Relaxed structures from a DFT study of the aqueous cleavage of the Si-O bond of Si(OH)3-OSi(OH)3 (a cluster model of SiO2) by OH⁻; 2 further explicit waters

They can include metastable forms and fragments. Learned potentials proposed many of the starting structures.

The reactants' complex (11 H, 10 O and 2 Si atoms, charge -1, singlet), relaxed in B3LYP-D4 in a continuum of water:
23
pbc="F F F"
O -1.768 0.384 -1.757
Si -1.184 -1.024 -1.162
O -1.617 -2.203 -2.222
O -1.887 -1.421 0.252
O 0.433 -0.958 -1.008
Si 1.699 -0.165 -0.281
O 1.453 -0.027 1.281
O 3.078 -0.979 -0.702
O 1.908 1.262 -1.088
O -0.539 2.544 -0.659
O -0.243 -1.701 2.327
O -0.271 1.863 1.926
H -1.396 1.224 -1.386
H -1.424 -2.06 -3.16
H -1.299 -1.577 1.046
H -0.539 2.418 0.33
H 3.295 -1.766 -0.182
H 1.131 1.862 -1.049
H -0.809 3.46 -0.824
H 0.478 -1.092 1.955
H 0.16 -2.581 2.377
H 0.396 1.132 1.724
H -1.054 1.403 2.262

The products' complex (11 H, 10 O and 2 Si atoms, charge -1, singlet), relaxed in B3LYP-D4 in a continuum of water:
23
pbc="F F F"
O 2.435 -1.283 2.402
Si 1.48 -0.391 1.384
O 1.816 1.134 1.9
O 2.064 -0.58 -0.178
O -0.054 -0.792 1.354
Si -1.132 -0.961 -1.922
O 0.34 -0.317 -2.258
O -1.009 -2.027 -0.694
O -2.244 0.203 -1.617
O -1.722 -1.686 -3.271
O -1.802 1.083 0.914
O 0.13 3.015 0.842
H 2.382 -2.246 2.315
H 1.265 1.857 1.509
H 2.988 -0.339 -0.34
H 1.023 -0.391 -1.545
H -0.616 -1.622 0.157
H -2.199 0.594 -0.707
H -1.144 -2.302 -3.743
H -2.506 1.083 1.579
H -1.152 0.348 1.177
H -0.662 2.422 0.833
H 0.318 3.2 -0.09

An intermediate (11 H, 10 O and 2 Si atoms, charge -1, singlet), relaxed in B3LYP-D4 in a continuum of water:
23
pbc="F F F"
O 1.643 2.581 1.071
Si 0.397 1.492 1.034
O -0.98 2.358 1.257
O 0.611 0.537 2.352
O 0.401 0.684 -0.348
Si -0.027 -0.792 -1.19
O -0.319 0.092 -2.605
O -1.318 -1.049 -0.1
O -0.375 -2.293 -2.059
O 1.502 -1.434 -0.794
O 2.391 -1.418 1.745
O -3.11 0.887 0.423
H 1.724 3.184 0.317
H -1.818 1.91 0.976
H 1.282 -0.184 2.237
H -0.217 1.042 -2.451
H -1.764 -1.891 -0.274
H -1.092 -2.205 -2.701
H 1.629 -2.311 -1.185
H 2.127 -1.444 0.786
H 3.302 -1.088 1.749
H -2.51 0.135 0.175
H -3.48 1.204 -0.415
